Relaxed structures: P-6m2 MoP(10-11) on F-43m GaSb(110)

4 cells of MoP(10-11) on 2 of GaSb(110), with [11-2-3] along [1-10]; the film is strained by +1.3% and −4.7% in the plane and +1.2% along its normal. The learned potential PET-MAD placed the film on the substrate, for up to three pairs of terminations. DFT then relaxed up to 6 Å on each side of the interface, with the rest of the substrate held and the rest of the film rigid, and the same atoms of each slab alone.

The interface (22 Ga, 24 Mo, 24 P and 22 Sb atoms), relaxed in r2SCAN+rVV10:
92
Lattice="4.3202 0 0 0 12.2194 0 0 0 48" pbc="T T F"
Sb 2.155 1.736 6.569
Sb 2.155 7.846 6.569
Ga 4.313 0.458 7.348
Ga 4.313 6.568 7.348
Ga 2.165 3.026 8.906
Ga 2.165 9.136 8.906
Sb 0.003 4.568 9.034
Sb 0.003 10.677 9.034
Sb 2.163 1.552 11.141
Sb 2.163 7.662 11.141
Ga 0.003 0.015 11.177
Ga 0.003 6.124 11.177
Ga 2.16 3.055 13.323
Sb 0 4.582 13.323
Ga 2.16 9.165 13.323
Sb 0 10.692 13.323
Ga 0 0 15.483
Sb 2.16 1.527 15.483
Ga 0 6.11 15.483
Sb 2.16 7.637 15.483
Ga 2.16 3.055 17.643
Sb 0 4.582 17.643
Ga 2.16 9.165 17.643
Sb 0 10.692 17.643
Ga 0 0 19.803
Sb 2.16 1.527 19.803
Ga 0 6.11 19.803
Sb 2.16 7.637 19.803
Ga 2.16 3.055 21.963
Sb 0 4.582 21.963
Ga 2.16 9.165 21.963
Sb 0 10.692 21.963
Sb 2.187 1.453 24.041
Ga 4.285 6.156 24.128
Ga 0.04 12.174 24.124
Sb 2.132 7.68 24.166
Ga 2.146 3.102 26.037
Sb 4.271 4.59 26.264
Sb 0.104 10.723 26.345
Ga 2.298 9.175 26.366
Ga 3.984 0.172 28.349
Sb 1.691 1.903 28.34
Sb 2.812 7.846 28.679
Ga 4.049 4.717 28.945
Mo 1.714 3.733 30.472
Mo 0.576 6.825 30.452
Mo 3.745 9.922 30.536
Mo 2.775 0.65 30.595
P 3.879 2.79 30.748
P 0.617 11.984 30.743
P 2.741 5.867 30.771
P 1.579 9.025 30.772
Mo 3.884 4.604 32.534
Mo 2.768 7.683 32.53
Mo 0.633 1.54 32.592
Mo 1.688 10.742 32.599
P 1.724 3.693 32.916
P 0.622 6.775 32.908
P 3.851 9.826 32.932
P 2.791 0.654 33.003
Mo 2.772 2.421 34.703
Mo 1.693 5.46 34.673
Mo 0.605 8.515 34.679
Mo 3.857 11.562 34.704
P 0.612 1.501 35.049
P 3.857 4.564 35.024
P 2.769 7.609 35.02
P 1.696 10.661 35.054
Mo 1.683 0.195 36.798
Mo 0.603 3.249 36.798
Mo 3.843 6.304 36.798
Mo 2.763 9.359 36.798
P 2.763 2.354 37.164
P 1.683 5.409 37.164
P 0.603 8.463 37.164
P 3.843 11.518 37.164
Mo 3.845 1.05 38.905
Mo 2.765 4.105 38.905
Mo 1.685 7.16 38.905
Mo 0.605 10.215 38.905
P 1.693 0.16 39.284
P 0.613 3.215 39.284
P 3.854 6.27 39.284
P 2.773 9.325 39.284
Mo 1.741 1.931 40.922
Mo 0.661 4.986 40.922
Mo 3.901 8.041 40.922
Mo 2.821 11.096 40.922
P 3.9 0.997 41.456
P 2.82 4.052 41.456
P 1.74 7.107 41.456
P 0.66 10.162 41.456

The strained slab of P-6m2 MoP(10-11) alone (24 Mo and 24 P atoms), relaxed in r2SCAN+rVV10:
48
Lattice="4.3202 0 0 0 12.2194 0 0 0 24" pbc="T T F"
Mo 2.745 0.682 6.58
P 3.799 2.804 6.627
Mo 1.665 3.737 6.58
P 2.719 5.858 6.627
Mo 0.585 6.792 6.58
P 1.639 8.913 6.627
Mo 3.825 9.847 6.58
P 0.559 11.968 6.627
Mo 0.636 1.567 8.575
Mo 3.877 4.622 8.575
Mo 2.796 7.677 8.575
Mo 1.716 10.732 8.575
P 2.79 0.651 8.914
P 1.71 3.706 8.914
P 0.63 6.761 8.914
P 3.87 9.816 8.914
Mo 2.805 2.426 10.679
Mo 1.725 5.481 10.679
Mo 0.645 8.536 10.679
Mo 3.885 11.591 10.679
P 0.649 1.516 11.019
P 3.889 4.571 11.019
P 2.809 7.626 11.019
P 1.729 10.681 11.019
Mo 1.727 0.221 12.783
Mo 0.647 3.276 12.783
Mo 3.887 6.33 12.783
Mo 2.807 9.385 12.783
P 2.807 2.38 13.149
P 1.727 5.435 13.149
P 0.646 8.49 13.149
P 3.887 11.544 13.149
Mo 3.889 1.077 14.89
Mo 2.809 4.131 14.89
Mo 1.729 7.186 14.89
Mo 0.649 10.241 14.89
P 1.737 0.186 15.269
P 0.657 3.241 15.269
P 3.897 6.296 15.269
P 2.817 9.351 15.269
Mo 1.785 1.957 16.907
Mo 0.705 5.012 16.907
Mo 3.945 8.067 16.907
Mo 2.865 11.122 16.907
P 3.944 1.023 17.441
P 2.864 4.078 17.441
P 1.784 7.133 17.441
P 0.704 10.188 17.441
